Orthorhombic Co5Ag3 from first principles

Co5Ag3 was derived from Ni5Ag3 (Cmmm; itself a constructed crystal) by replacing Ni by Co.

We optimised the atoms and lattice with plane-wave PBEsol in VASP, keeping the symmetry. We then ran the hybrid HSE06 (our DFT code) on the result.

Computing times, on virtual CPUs of a shared AMD EPYC server
Method | k-points | One run
PBEsol (VASP) | 7×7×10 | not given
HSE06 (our DFT code) | 6×6×8 | 1.7 min on 12 CPUs
HISS (our DFT code) | 6×6×8 | 1.7 min on 12 CPUs
PBEsol+DMFT (w2dynamics) | 10×6×6 | not given
One run is the wall time to compute the 8-atom cell from scratch, at fixed geometry with those k-points, plus any analysis of its bands, orbitals and charges, which differs between methods. DMFT's k-points and times are for primitive cells, which can have fewer atoms, and one run covers its bands and all the iterations of its loop.

A machine-learned potential finds that this structure, once disturbed, distorts and gains at least 19 meV per atom. The anisotropy is the energy with the spins across an axis, as a mean over such directions, less that with them along it. Here that axis is the orthorhombic axis of 7.46 Å. It is the spin-orbit part alone, with no dipolar or shape energy, for a perfectly ordered crystal at 0 K, from the magnetic force theorem on a finer k-mesh than the one listed (in the first method, 12×12×18). In tests on 17 metals, PBEsol gave the measured sign for 16, but came within a factor of two for only 10. HSE06 tends to make a metal's bands too wide and its moments too large, so a GGA is often nearer to measurement. Bulk Co5Ag3 was computed with parallel spins. At its relaxed geometry under PBEsol, the lower of two antiparallel starts ends about 75 meV per magnetic atom higher, and no other order was tried.

The crystal is orthorhombic (Cmmm). Its primitive cell in extended XYZ format, in Å:
8
Lattice="3.7679 -3.7313 0 3.7679 3.7313 0 0 0 3.6343" pbc="T T T"
Co 0 0 0
Co 1.884 1.866 0
Co 1.884 -1.866 0
Co 1.793 0 1.817
Co 5.743 0 1.817
Ag 3.768 0 0
Ag 3.768 -1.916 1.817
Ag 3.768 1.916 1.817

Method | Formation energy (eV/atom) | Spin moment per atom (μB) | Volume per atom (Å³) | Magnetocrystalline anisotropy (positive for an easy axis), in meV/atom
PBEsol | 0.425 | 1.04 | 12.77 | 0.017
HSE06 | n/a | 1.24 | n/a | n/a

It has no band gap in PBEsol, and the states at the Fermi level are mainly Co d. It has none in HSE06 or HISS either. r2SCAN in our DFT code has no result, as it relaxes the crystal to another structure. Dynamical mean-field theory (PBEsol+DMFT in w2dynamics; U = 7.3 eV and J = 0.88 eV on Co d) describes the paramagnet at 600 K. Such results depend on U and J. The paramagnet is a metal whose quasiparticles are damped, so its mass enhancement is rough. It has a mass enhancement of 5.5 and unscreened d moments of up to 1.5 μB.

At 0 K, PBEsol in our DFT code finds no imaginary vibration at the zone centre, though the machine-learned potential PET-OMat-S finds it unstable, with imaginary vibration in a supercell of 64 atoms (down to 69i cm⁻¹). In PBEsol it is unstable against its elements.